Relaxed structures: Hf3Ru on amorphous HfSiO4

The learned potential PET-MAD made the oxide and the electrode by melting and quenching. DFT then relaxed the atoms toward forces of 0.1 eV/Å.

A periodic stack of oxide and electrode (Hf64O76Ru15Si19), relaxed in r2SCAN:
174
Lattice="10.5 0 0 0 10.5 0 0 0 25.901" pbc="T T T"
Hf 3.96 7.842 0.133
O 7.519 7.045 0.272
O 6.865 2.263 0.522
O 0.896 0.824 0.598
Si 9.896 1.542 0.623
O 1.967 8.857 0.799
O 5.796 9.081 0.759
Hf 5.726 0.79 1.231
Si 7.095 8.207 1.307
Hf 10.449 8.097 1.406
O 4.24 6.504 1.555
O 8.54 8.965 1.564
O 3.716 1.081 1.667
O 3.641 3.855 1.712
O 6.242 4.743 1.685
O 0.593 6.264 1.716
Si 4.695 5.057 2.046
O 9.25 1.662 2.123
Hf 2.126 10.366 2.191
Hf 7.519 3.356 2.322
O 9.148 4.514 2.457
O 6.96 0.176 2.616
O 0.256 9.669 2.747
O 5.666 2.243 2.827
O 6.74 7.524 2.754
Si 10.194 5.64 2.931
O 3.484 9.057 2.921
O 9.317 7.075 3.133
Hf 3.851 2.567 3.192
Hf 8.792 10.41 3.231
O 4.544 4.816 3.725
O 2.449 1.046 3.903
Si 7.888 7.408 3.891
O 7.222 3.68 4.278
O 0.508 5.443 4.293
Si 3.484 8.46 4.412
O 8.082 8.856 4.571
O 4.573 7.281 4.74
O 2.005 7.918 4.755
O 7.674 6.21 4.918
O 9.05 0.674 5.062
Si 4.424 5.696 5.112
Si 7.155 4.768 5.427
O 3.828 9.756 5.411
Si 2.954 0.675 5.457
O 3.76 2.042 5.765
O 3.027 5.34 5.782
Hf 1.391 6.42 5.855
O 5.657 5.136 6.045
O 1.578 0.33 6.247
O 0.008 3.315 6.264
Hf 10.296 1.339 6.485
Hf 7.877 9.898 6.535
O 8.049 4.272 6.697
O 10.106 5.951 6.85
Si 9.659 4.413 7.057
Hf 4.601 9.012 7.788
Hf 4.239 2.331 7.925
Ru 6.172 0.673 8.027
Hf 9.57 7.658 8.135
Hf 1.526 9.624 8.055
Hf 7.874 2.552 8.526
O 9.631 4.021 8.632
Hf 5.595 6.112 8.605
Ru 7.012 8.451 8.598
Hf 9.322 0.053 9.173
Ru 3.553 0.139 9.449
Hf 0.637 2.42 9.547
Ru 2.999 4.139 9.496
Hf 2.46 6.746 9.532
Hf 9.192 5.149 10.427
Hf 6.265 0.471 10.52
Hf 6.034 3.583 10.469
Ru 0.035 7.458 10.451
Hf 4.687 8.388 10.835
Ru 6.575 6.084 10.919
Hf 8.014 8.254 11.038
Hf 3.376 2.249 11.132
Hf 1.56 9.697 11.113
Hf 8.593 2.261 11.659
Hf 1.395 4.539 11.668
Ru 9.466 10.289 11.975
Hf 4.285 5.358 12.078
Ru 2.594 7.499 12.282
Hf 0.854 1.623 12.684
Hf 0.033 6.791 13.005
Ru 6.568 10.293 12.971
Hf 7.532 5.329 13.291
Hf 3.799 10.496 13.264
Hf 6.003 2.501 13.485
Hf 5.385 7.72 13.801
Hf 2.924 3.256 13.951
Hf 8.42 8.655 14.029
Hf 0.792 9.505 14.228
Hf 10.191 3.877 14.393
Hf 8.722 1.164 14.686
Hf 2.622 6.278 14.731
Ru 5.284 4.892 14.801
Ru 7.217 6.978 15.485
Ru 4.782 1.814 15.643
Hf 6.129 10.022 15.622
Hf 3.245 9.148 16.014
Hf 1.844 1.369 16.109
Hf 7.29 4.007 16.239
Hf 9.844 6.228 16.158
Ru 0.89 8.252 16.568
Ru 1.188 4.014 16.746
Hf 3.803 3.986 16.8
Hf 5.011 6.886 16.825
Ru 7.423 1.293 17.038
Hf 9.028 9.54 16.964
Hf 9.815 2.185 17.43
O 8.104 5.807 17.471
Hf 4.32 0.848 17.903
Hf 2.144 6.327 17.859
O 7.832 8.574 18.433
Hf 1.39 9.915 18.49
Si 7.605 6.941 18.57
O 6 6.692 18.842
Hf 1.884 2.846 19.002
Hf 7.014 10.201 19.613
O 4.858 0.1 19.844
Hf 4.736 5.375 19.813
O 6.027 3.933 19.928
O 2.618 6.23 19.939
O 8.491 6.699 19.913
O 0.277 8.483 20.02
Hf 9.317 1.85 20.401
O 7.147 1.501 20.46
Si 9.79 7.325 20.59
O 2.336 9.929 20.605
O 1.699 3.957 20.91
Si 3.681 0.331 20.966
O 3.137 1.852 21.046
Si 6.844 3.045 21.002
O 0.132 6.039 21.019
O 8.402 3.486 21.115
Si 1.669 5.57 21.062
O 6.985 8.948 21.221
O 0.496 1.332 21.356
Hf 0.478 9.815 21.638
O 4.586 5.637 21.787
O 9.407 8.134 22.019
O 6.014 2.94 22.378
O 4.359 10.427 22.418
Si 7.793 8.4 22.479
Hf 1.821 2.632 22.551
O 2.06 5.998 22.579
O 7.379 6.944 23.025
O 1.438 8.724 23.156
O 0.085 3.223 23.371
O 10.29 0.071 23.579
O 7.995 1.551 23.597
O 3.054 3.694 23.605
Hf 3.917 5.443 23.591
O 7.906 9.419 23.749
O 2.425 0.977 23.797
Si 3.962 0.341 23.925
Hf 0.92 6.893 24.037
Si 8.755 0.259 24.104
Hf 6.483 2.688 24.267
O 8.072 4.162 24.433
Si 9.718 3.934 24.517
O 5.538 4.509 24.555
Hf 6.945 5.981 24.647
O 10.209 5.473 24.65
O 5.109 6.984 24.678
O 5.101 1.142 24.767
Hf 1.358 9.893 24.846
O 3.518 9.58 24.874
O 2.605 6.66 24.998
O 0.008 8.283 25.301
O 8.986 0.455 25.711
O 9.913 3.013 25.87

A periodic stack of oxide and electrode (Hf64O76Ru15Si19), relaxed in r2SCAN:
174
Lattice="10.5 0 0 0 10.5 0 0 0 26.2493" pbc="T T T"
O 1.01 4.055 0.078
O 3.404 4.984 0.094
O 4.536 0.173 0.238
Hf 9.6 3.79 0.176
O 8.709 0.36 0.268
O 3.757 7.879 0.334
O 9.793 7.807 0.415
O 3.155 2.348 0.527
Si 2.467 3.861 0.728
Hf 1.128 8.605 0.876
O 7.066 8.077 1.027
Hf 5.327 8.889 1.022
O 5.805 3.388 1.326
Hf 8.315 6.624 1.465
Hf 4.919 1.656 1.565
O 9.651 2.3 1.626
Si 9.423 0.695 1.676
O 9.194 4.679 1.952
O 0.161 10.236 2.044
O 6.303 0.127 2.151
O 6.659 5.716 2.154
O 2.264 3.963 2.334
O 1.942 8.261 2.646
Si 6.177 4.294 2.655
O 4.562 8.786 2.881
O 8.585 0.725 3.15
O 4.038 1.657 3.241
O 9.191 7.07 3.187
Hf 9.222 3.335 3.485
O 7.27 3.418 3.473
Si 7.188 10.399 3.523
O 4.88 4.418 3.637
Si 3.167 8.592 3.63
O 0.688 2.15 3.684
Si 1.54 3.564 3.705
O 7.619 8.927 4.038
O 0.346 4.605 4.08
Hf 0.818 0.121 4.291
Si 8.967 8.067 4.413
O 2.795 10.052 4.38
O 10.194 9.076 4.622
O 6.359 0.524 4.746
O 3.293 7.532 4.822
O 2.635 3.54 4.865
Hf 4.494 0.908 5.021
Si 4.171 4.05 5.021
O 9.106 3.592 5.609
O 4.804 2.78 5.824
O 8.876 7.137 5.807
O 4.098 5.359 5.942
Hf 10.091 5.393 6.049
O 0.672 0.721 6.085
Si 3.046 6.576 6.077
O 1.476 6.169 6.244
O 4.112 0.465 6.91
O 3.286 7.28 7.505
Hf 8.924 2.974 7.601
Hf 8.614 7.472 7.993
Hf 0.758 0.395 8.062
Hf 4.524 2.401 8.053
Si 3.293 10.295 8.281
Hf 1.355 6.722 8.531
Ru 9.682 5.154 8.65
Hf 6.696 4.865 9.013
Ru 6.874 2.266 9.164
Hf 4.503 7.181 9.171
Hf 1.409 3.513 9.346
Ru 10.353 8.781 9.347
Hf 8.503 0.231 9.385
Ru 4.165 4.602 9.791
Ru 3.03 1.49 9.989
Hf 5.328 10.324 9.987
Hf 2.328 9.139 10.508
Ru 0.039 1.566 10.613
Hf 7.298 8.153 10.623
Ru 8.114 5.755 10.99
Hf 8.454 3.123 11.12
Hf 5.175 2.616 11.281
Hf 2.626 6.043 11.419
Ru 0.358 4.547 11.484
Hf 10.232 7.185 11.57
Hf 5.657 5.662 11.921
Ru 4.931 8.427 11.86
Hf 7.265 0.337 12.164
Hf 1.772 2.447 12.382
Hf 10.392 10.173 12.368
Hf 3.945 0.205 12.809
Ru 1.906 8.622 13.029
Hf 7.187 7.786 13.623
Hf 8.433 5.019 13.655
Hf 1.175 5.224 13.938
Hf 4.11 4.129 14.043
Hf 6.454 2.233 14.101
Hf 9.6 2.301 14.056
Hf 3.938 7.266 14.239
Ru 5.727 9.807 14.441
Hf 0.024 7.848 14.617
Ru 6.126 5.626 15.12
Hf 8.484 10.197 15.082
Hf 1.063 0.223 15.255
Hf 2.008 3.047 15.862
Ru 10.039 4.276 15.868
Hf 4.289 0.704 16.083
Hf 8.317 6.636 16.265
Ru 4.712 3.242 16.473
Hf 7.433 3.698 16.452
Hf 5.911 8.49 16.622
Ru 7.014 0.983 16.803
Hf 2.72 8.49 16.88
Hf 4.271 5.693 16.979
Hf 0.956 6.057 17.043
Hf 9.674 1.621 17.258
Hf 10.211 8.937 17.273
Hf 2.193 0.928 18.108
Hf 5.66 2.088 18.769
Hf 7.551 9.946 18.776
O 0.291 6.122 19.037
Hf 4.454 9.647 19.117
O 0.203 1.047 19.285
O 10.37 8.941 19.331
O 8.132 5.316 19.484
O 10.199 3.542 19.652
Si 9.7 5.129 19.741
Hf 1.595 7.808 19.651
O 2.17 2.261 20.072
O 6.707 2.946 20.276
Si 10.427 10.262 20.395
Si 0.595 2.464 20.484
Si 3.781 1.953 20.637
O 5.01 5.371 20.643
O 3.453 8.196 20.767
Hf 6.814 4.7 20.931
O 8.859 9.969 20.896
O 3.698 0.325 21.101
O 1.194 9.52 21.17
O 9.801 5.492 21.344
O 1.863 6.026 21.401
O 0.033 1.279 21.538
Hf 3.924 6.487 21.841
O 0.829 3.492 21.992
O 3.805 2.835 22.057
Si 0.68 5.185 22.154
Hf 2.847 9.555 22.393
O 5.711 7.11 22.622
O 6.655 9.798 22.731
Hf 8.621 9.376 22.804
O 7.119 4.445 22.938
O 3.485 5.105 23.45
O 3.223 7.821 23.437
Hf 0.549 1.871 23.452
Si 3.659 3.475 23.52
O 10.25 8.445 23.472
O 1.724 0.308 23.596
O 9.043 0.591 23.741
O 0.368 5.474 23.699
O 4.299 0.084 23.822
O 7.958 7.605 23.936
Si 6.344 7.379 24.073
Si 5.873 10.189 24.072
O 2.378 2.674 24.221
O 4.957 3.178 24.458
Hf 6.584 4.269 24.749
Hf 9.97 6.982 24.739
O 6.783 0.722 24.911
O 5.786 8.734 24.89
O 5.817 6.154 25.027
O 10.055 2.148 25.137
Si 8.384 1.26 25.153
Hf 3.263 6.614 25.192
Hf 3.006 0.847 25.291
O 7.853 2.841 25.515
O 1.401 7.167 25.597
O 8.629 5.494 25.733
O 1.787 10.142 26.145

A periodic stack of oxide and electrode (Hf64O76Ru15Si19), relaxed in r2SCAN:
174
Lattice="10.5 0 0 0 10.5 0 0 0 26.1613" pbc="T T T"
Hf 0.89 2.094 0.026
O 9.445 2.003 0.067
O 5.499 2.353 0.186
O 5.333 9.737 0.35
O 2.883 5.675 0.674
Hf 10.039 6.958 0.948
Si 1.915 9.472 1.056
O 1.059 8.142 1.21
O 7.751 10.008 1.223
O 0.916 0.205 1.579
O 4.992 7.431 1.576
Si 4.785 9.035 1.693
O 1.781 2.709 1.845
O 8.41 7.485 1.796
O 10.335 5.262 1.929
O 3.236 9.382 1.977
O 7.166 3.05 2.098
O 4.302 3.803 2.329
Hf 3.932 5.989 2.25
Si 3.013 2.741 2.837
Si 5.88 3.654 2.884
Hf 7.825 8.974 2.97
O 5.663 9.501 2.971
Si 0.204 0.218 3.125
O 3.897 1.439 3.143
O 9.88 1.589 3.311
O 5.93 5.277 3.315
O 9.705 9.489 3.338
Si 9.993 5.326 3.492
O 2.724 6.803 3.514
O 8.42 5.079 3.789
Hf 8.159 2.154 4.038
O 7.306 0.419 4.139
O 0.095 6.745 4.055
O 1.425 0.116 4.184
Hf 5.172 0.528 4.333
O 5.999 2.785 4.26
O 2.63 3.441 4.28
O 7.224 7.465 4.312
O 0.139 4.13 4.374
Si 7.123 5.889 4.392
Si 1.596 6.975 4.668
O 3.825 9.764 4.978
Si 1.506 4.148 5.231
Si 2.274 9.881 5.365
O 1.679 8.343 5.524
O 1.85 5.689 5.642
O 6.904 5.174 5.843
O 8.139 2.412 6.006
O 5.013 1.371 6.28
Hf 6.123 3.2 6.51
O 1.35 3.345 6.616
O 4.23 3.995 6.567
O 2.147 0.312 6.702
Hf 3.125 2.32 7.068
Hf 7.975 5.249 7.812
Hf 8.722 1.823 8.087
Hf 5.372 0.648 8.32
Hf 4.276 5.025 8.405
Hf 8.175 8.266 8.46
Hf 0.917 4.093 8.693
Hf 1.508 7.489 8.664
Hf 2.242 10.411 8.808
Ru 7.504 10.443 9.524
Hf 6.365 3.189 9.67
Hf 4.664 8.14 9.678
Ru 9.02 3.885 9.752
Ru 6.903 6.215 9.804
Ru 0.782 1.713 9.978
Hf 3.342 2.633 10.103
Ru 2.399 5.651 10.125
Hf 10.307 9.459 10.312
Hf 9.946 6.522 10.593
Hf 8.695 1.556 11.195
Hf 5.38 0.518 11.27
Hf 7.47 8.372 11.319
Hf 4.67 5.47 11.506
Hf 2.152 7.823 11.707
Hf 0.544 3.702 11.888
Hf 7.817 4.919 11.986
Hf 1.887 0.493 12.092
Ru 4.944 8.626 12.166
Ru 5.745 2.625 12.744
Ru 2.336 5.383 13.091
Ru 10.275 1.292 13.422
Hf 9.979 9.08 13.485
Hf 7.291 10.384 13.61
Hf 8.155 2.796 13.904
Hf 3.054 2.861 13.936
Hf 10.464 6.163 13.97
Hf 7.208 7.16 14.112
Hf 4.223 10.324 14.127
Hf 4.172 7.267 14.199
Hf 5.49 4.619 14.332
Ru 1.836 8.308 14.398
Hf 1.463 0.449 15.245
Hf 0.25 3.457 15.193
Hf 5.944 1.949 15.594
Ru 8.623 8.05 15.93
Hf 2.603 5.617 15.993
Hf 9.001 0.691 16.141
Hf 7.923 4.693 16.176
Ru 3.752 0.838 16.541
Hf 6.393 9.471 16.477
Hf 0.509 8.219 16.696
Ru 0.069 5.493 16.784
Hf 5.615 6.473 16.764
Hf 3.531 8.763 16.942
Hf 2.248 2.918 17.272
Ru 4.639 3.818 17.295
Ru 7.462 2.381 17.591
Hf 9.584 3.483 18.495
Hf 8.837 6.677 18.453
Hf 4.976 1.561 18.629
O 10.479 8.274 18.774
Si 1.207 5.458 19.011
Hf 6.563 4.33 19.052
O 1.366 3.683 19.195
O 6.382 9.253 19.846
O 1.082 10.461 19.807
O 10.311 5.721 19.903
O 3.227 1.623 19.982
O 3.567 9.512 19.986
Si 10.488 9.258 20.058
O 2.446 5.679 20.231
O 8.955 9.814 20.185
Si 2.54 0.222 20.429
O 8.133 7.279 20.443
O 9.273 3.253 20.534
Hf 3.022 3.681 20.504
Si 7.753 8.865 20.699
Si 5.026 9.325 20.767
O 6.817 4.479 21.143
Hf 8.745 5.285 21.258
O 4.927 7.9 21.519
O 0.333 8.56 21.463
O 5.131 0.226 21.568
O 4.278 4.62 21.775
O 7.745 1.408 21.925
Si 9.044 2.327 21.86
O 2.309 0.37 22.089
O 10.348 1.402 22.128
O 2.007 2.974 22.147
Hf 3.422 6.547 22.06
O 7.396 9.082 22.28
O 10.134 5.905 22.628
Si 1.333 1.627 22.698
O 9.01 3.569 22.924
Hf 5.966 4.596 23.03
Hf 0.845 7.474 22.998
Hf 6.316 0.786 23.163
O 7.555 5.95 23.199
O 2.679 8.389 23.153
Hf 6.404 7.799 23.53
O 4.994 6.38 23.556
O 2.249 5.915 23.67
O 5.175 9.443 23.849
O 6.55 2.769 23.903
O 4.392 1.375 24.029
Hf 3.264 10.072 23.976
O 1.389 1.244 24.27
Hf 9.474 4.942 24.367
O 4.443 4.081 24.516
O 7.207 0.506 25.03
Si 4.447 2.559 25.163
O 0.651 3.941 25.238
Hf 2.568 4.725 25.165
O 10.173 6.646 25.182
O 7.229 8.345 25.247
O 8.003 4.396 25.573
O 2.925 2.712 25.747
O 2.405 9.831 25.738
Hf 7.498 2.551 25.954
Si 6.923 9.729 26.038

A periodic stack of oxide and electrode (Hf64O76Ru15Si19), relaxed in r2SCAN:
174
Lattice="10.5 0 0 0 10.5 0 0 0 26.6607" pbc="T T T"
Hf 3.518 5.179 0.12
O 5.424 5.578 0.054
Si 6.09 7.032 0.118
O 8.939 2.175 0.237
O 3.554 3.255 0.35
Si 10.454 1.685 0.41
O 10.448 0.054 0.647
O 9.679 6.716 0.731
O 3.311 10.225 0.792
O 6.365 2.73 0.916
Hf 4.769 1.588 0.995
O 1.44 4.732 1.009
Si 7.908 2.925 1.239
O 8.351 4.45 1.313
Hf 0.841 6.515 1.566
O 6.571 7.256 1.682
O 0.596 2.247 1.804
O 9.025 8.897 1.833
O 1.286 8.736 1.968
Si 2.876 9.375 2.113
Si 10.372 9.713 2.073
O 3.51 5.357 2.224
Hf 2.382 3.398 2.301
Hf 8.335 6.149 2.311
O 3.923 8.188 2.341
O 6.003 0.467 2.356
O 3.609 1.956 2.53
O 8.19 2.056 2.689
O 10.191 6.144 3.264
O 10.432 0.04 3.441
Hf 5.595 8.046 3.442
Si 6.919 1.216 3.456
O 2.754 10.229 3.48
O 7.44 4.938 3.691
Hf 10.192 2.084 3.879
O 1.166 3.382 3.93
Si 3.579 5.631 3.858
O 7.618 7.547 3.873
O 2.203 6.429 4.255
O 4.888 6.459 4.281
O 7.822 0.145 4.351
O 3.471 4.09 4.361
O 6.236 2.178 4.527
O 4.964 9.463 4.712
Si 3.594 10.304 4.88
O 9.111 3.344 5
Si 7.969 4.481 5.11
O 9.964 8.146 5.083
Si 8.436 7.557 5.254
O 0.873 1.384 5.449
Hf 0.56 6.2 5.354
O 3.781 1.318 5.451
Hf 2.335 2.905 5.658
O 8.741 5.97 5.691
Hf 0.498 9.81 5.848
O 2.547 9.556 5.921
Si 7.791 10.249 5.916
O 7.544 8.629 6.105
O 6.88 4.115 6.285
O 1.191 4.543 6.303
Hf 5.549 2.351 6.451
O 9.226 0.06 6.61
O 6.584 0.466 6.707
O 3.835 3.317 7.025
Hf 2.648 8.88 7.971
Ru 0.428 7.607 8.239
Hf 5.88 9.616 8.219
Hf 7.165 4.651 8.343
Hf 1.006 4.908 8.338
Ru 3.312 6.322 8.529
Hf 9.584 9.977 8.782
Ru 4.116 0.722 9.014
Hf 4.163 3.83 9.054
Ru 7.763 8.06 9.243
Ru 9.191 3.445 9.282
Hf 6.731 1.915 9.711
Hf 5.449 6.801 9.887
Hf 9.375 6.12 10.034
Ru 1.442 9.968 10.111
Hf 0.839 2.102 10.237
Hf 1.962 7.084 10.53
Ru 2.003 4.407 10.819
Hf 3.909 9.509 10.902
Ru 6.389 4.169 10.979
Ru 9.081 0.781 11.225
Hf 7.001 9.575 11.206
Hf 3.768 1.959 11.469
Hf 9.925 8.699 11.606
Hf 8.871 3.558 11.796
Hf 4.388 4.913 12.366
Hf 7.485 6.557 12.427
Ru 5.011 7.68 12.363
Hf 1.619 0.19 12.725
Hf 6.458 1.703 12.848
Hf 0.048 5.998 12.844
Hf 1.547 3.31 13.306
Hf 2.738 7.369 13.566
Hf 9.41 1.378 13.91
Hf 7.596 9.139 14.042
Hf 4.558 9.981 14.017
Ru 3.926 2.097 14.06
Hf 7.071 3.968 14.494
Ru 9.881 4.265 14.655
Hf 0.277 8.653 14.671
Hf 5.466 6.882 15.012
Hf 3.955 4.288 15.443
Ru 6.867 1.248 15.508
Hf 8.513 6.586 15.559
Hf 1.369 1.215 15.677
Hf 1.311 5.863 15.84
Hf 2.795 8.894 16.323
Hf 9.013 10.361 16.463
Hf 4.26 1.319 16.566
Hf 6.006 9.295 16.657
Hf 9.49 2.857 16.896
Ru 1.715 3.48 17.135
Hf 6.521 4.797 17.191
Ru 9.859 5.39 17.459
Hf 3.906 6.348 17.609
Hf 10.433 7.888 17.775
Hf 6.841 1.582 18.071
Hf 1.879 1.523 18.748
Hf 4.07 3.648 18.677
Si 9.359 0.033 18.985
Hf 1.292 4.811 19.368
O 0.706 8.215 19.546
O 0.209 0.59 19.903
O 8.462 9.968 20.3
O 6.578 1.244 20.398
O 4.848 3.197 20.57
O 2.506 1.224 21.015
Si 1.009 7.839 21.066
O 1.059 3.759 21.152
O 1.041 6.238 21.229
Si 7.218 10.411 21.203
O 6.055 9.268 21.326
Si 5.999 2.434 21.431
Hf 1.095 0.031 21.638
Hf 3.026 3.102 21.612
O 2.172 8.843 21.577
O 7.26 3.396 21.767
O 10.268 8.52 21.969
O 3.571 4.905 22.409
O 7.606 0.391 22.689
O 5.232 1.879 22.733
O 4.838 7.252 22.669
Si 5.889 8.48 22.747
Hf 0.602 4.852 22.802
O 9.17 5.645 23.05
O 7.382 7.97 23.119
O 0.587 0.933 23.313
Si 4.553 5.784 23.309
Hf 9.262 7.629 23.408
Hf 7.703 4.147 23.491
O 1.811 3.292 23.598
O 9.856 3.351 23.725
O 5.962 5.127 23.724
O 5.332 9.528 23.885
O 1.029 6.484 24.01
Si 0.58 2.324 24.121
Hf 6.536 0.923 24.339
O 2.556 8.653 24.632
O 7.292 2.686 24.662
O 3.565 6.073 24.693
Si 2.222 7.11 24.896
O 9.831 8.545 25.016
Hf 4.073 9.562 25.522
O 4.874 0.91 25.68
O 0.749 2.033 25.715
O 7.521 10.29 25.713
O 7.419 7.304 25.922
O 4.978 8.138 26.405
Hf 8.585 8.852 26.441
O 2.131 6.866 26.516

A periodic stack of oxide and electrode (Hf64O76Ru15Si19), relaxed in r2SCAN:
174
Lattice="10.5 0 0 0 10.5 0 0 0 25.862" pbc="T T T"
O 9.905 7.293 0.123
O 1.459 9.362 0.325
O 4.29 7.836 0.373
O 6.616 4.327 0.459
O 10.342 2.331 0.676
Si 5.382 3.445 1.004
O 4.176 4.485 1.494
O 7.62 6.835 1.508
O 9.294 10.147 1.459
Hf 7.747 8.859 1.846
O 5.902 9.46 1.76
Si 4.63 8.462 1.874
Si 1.753 9.462 1.946
Hf 0.588 6.147 2.015
O 2.757 6.37 1.965
O 5.729 2.485 2.239
Hf 10.043 1.483 2.382
O 3.29 9.207 2.372
O 0.791 8.294 2.537
O 1.303 0.362 2.628
O 9.691 4.809 2.726
Si 3.136 4.969 2.714
O 8.177 1.817 2.88
O 1.742 4.208 2.853
O 5.119 7.284 2.869
Si 6.924 2.707 3.328
O 7.151 4.281 3.469
Hf 8.12 6.06 3.455
O 8.3 8.297 3.635
O 1.081 6.308 4.037
O 0.241 2.37 4.085
O 3.905 5.05 4.169
Hf 10.287 7.867 4.322
O 3.419 1.617 4.458
Hf 0.236 4.428 4.545
O 6.476 2.102 4.8
Hf 5.085 7.031 4.833
O 10.259 10.066 4.769
Hf 1.627 0.852 4.852
O 9.36 6.005 5.091
O 6.887 6.512 5.226
O 4.868 8.842 5.404
O 2.389 9.645 5.696
Hf 4.75 1.941 5.832
Si 3.406 4.912 5.804
O 1.829 4.611 5.96
Si 9.339 9.971 6.189
O 3.871 6.358 6.279
O 9.698 8.214 6.368
Hf 7.974 2.207 6.494
O 4.349 3.788 6.487
Si 3.781 9.411 6.462
O 1.611 1.739 6.558
O 4.543 0.303 6.968
Hf 8.143 6.491 6.966
O 3.681 8.575 7.85
Ru 8.83 4.246 7.879
Hf 0.941 5.062 7.954
Ru 8.706 0.383 8.11
Hf 0.353 1.878 8.052
Hf 6.073 3.664 8.248
Hf 10.148 8.552 8.497
Hf 5.978 0.443 8.621
Hf 5.148 7.509 9.123
Ru 7.661 8.138 9.265
Hf 2.622 9.209 9.593
Ru 1.468 6.727 9.836
Hf 8.457 2.819 10.016
Hf 9.314 5.965 10.01
Ru 0.847 3.655 10.104
Ru 0.475 0.251 10.201
Hf 2.735 1.749 10.175
Hf 3.55 4.764 10.184
Hf 6.547 5.185 10.59
Ru 5.143 9.617 10.833
Hf 8.304 10.374 10.787
Hf 5.574 2.288 11.125
Hf 0.412 8.406 11.534
Hf 7.271 7.789 11.866
Hf 3.812 7.598 12.072
Hf 0.206 2.155 12.233
Hf 1.222 5.481 12.219
Ru 4.83 5.151 12.521
Ru 7.809 2.046 12.562
Hf 2.663 0.002 12.739
Hf 3.152 2.988 12.83
Hf 8.494 4.674 12.797
Hf 6.053 10.45 13.32
Hf 9.769 10.164 13.64
Ru 1.649 7.582 13.811
Hf 9.445 7.238 14.281
Hf 5.904 3.224 14.362
Hf 6.421 6.329 14.367
Hf 3.342 5.458 14.608
Ru 4.053 1.118 14.992
Hf 0.365 4.645 14.951
Hf 1.3 1.754 15.085
Hf 8.742 2.166 15.06
Ru 7.751 9.304 15.051
Ru 1.651 9.673 15.302
Hf 4.584 8.522 15.522
Ru 8.362 5.093 15.716
Hf 6.241 0.491 16.459
Hf 1.921 7.31 16.495
Hf 3.995 3.036 16.781
Hf 9.997 10.258 16.755
Hf 4.982 5.934 17.037
Hf 7.342 7.723 17.009
Ru 1.883 4.712 17.092
Hf 2.961 0.016 17.271
Hf 10.333 2.814 17.461
Hf 7.139 3.67 17.465
Hf 9.893 5.639 17.752
O 9.064 7.519 18.345
Hf 4.98 8.554 18.675
O 10.45 9.671 18.837
O 4.36 6.557 19.169
O 2.399 0.755 19.313
Hf 3.01 4.975 19.354
Si 9.68 8.42 19.535
O 7.412 4.023 19.62
O 3.657 3.093 19.709
Hf 0.462 0.867 19.877
O 9.805 2.516 19.851
Hf 6.172 5.694 19.902
O 9.741 5.154 20.156
Si 3.289 1.685 20.34
Si 8.877 3.764 20.328
O 0.176 7.544 20.444
O 8.484 9.112 20.37
O 5.844 8.946 20.733
O 1.796 5.488 20.841
O 4.488 0.802 20.88
O 7.464 6.757 21.004
Si 0.32 6.041 21.059
Si 7.313 8.332 21.137
O 2.087 1.87 21.508
O 5.004 5.389 21.53
O 0.159 10.327 21.583
O 8.504 3.553 21.895
O 7.083 1.332 22.075
Hf 5.662 0.037 22.207
O 3.487 3.659 22.622
O 10.421 6.03 22.603
O 7.446 8.917 22.699
Si 7.437 2.729 22.808
Si 2.203 2.76 22.908
Si 4.81 4.559 22.895
O 6.136 3.637 23.116
Si 0.625 9.942 23.052
O 0.753 3.374 23.192
O 2.235 9.824 23.254
O 4.742 0.977 23.638
O 0.027 8.528 23.725
O 5.33 8.932 23.928
O 10.428 0.451 24.212
O 8.202 2.41 24.201
Si 6.883 8.412 24.168
O 2.489 2.025 24.345
O 4.482 5.323 24.299
Hf 0.452 6.475 24.422
O 7.038 6.821 24.372
O 2.395 7.277 24.487
Hf 10.031 2.839 24.68
Hf 3.379 9.104 24.699
Si 3.916 1.48 24.917
O 9.488 4.823 24.988
O 7.81 9.098 25.347
Hf 9.962 9.416 25.527
O 4.708 2.643 25.669
Hf 7.864 5.708 25.74
O 3.675 0.19 25.835
O 1.455 5.355 25.849
Hf 3.35 6.016 25.764
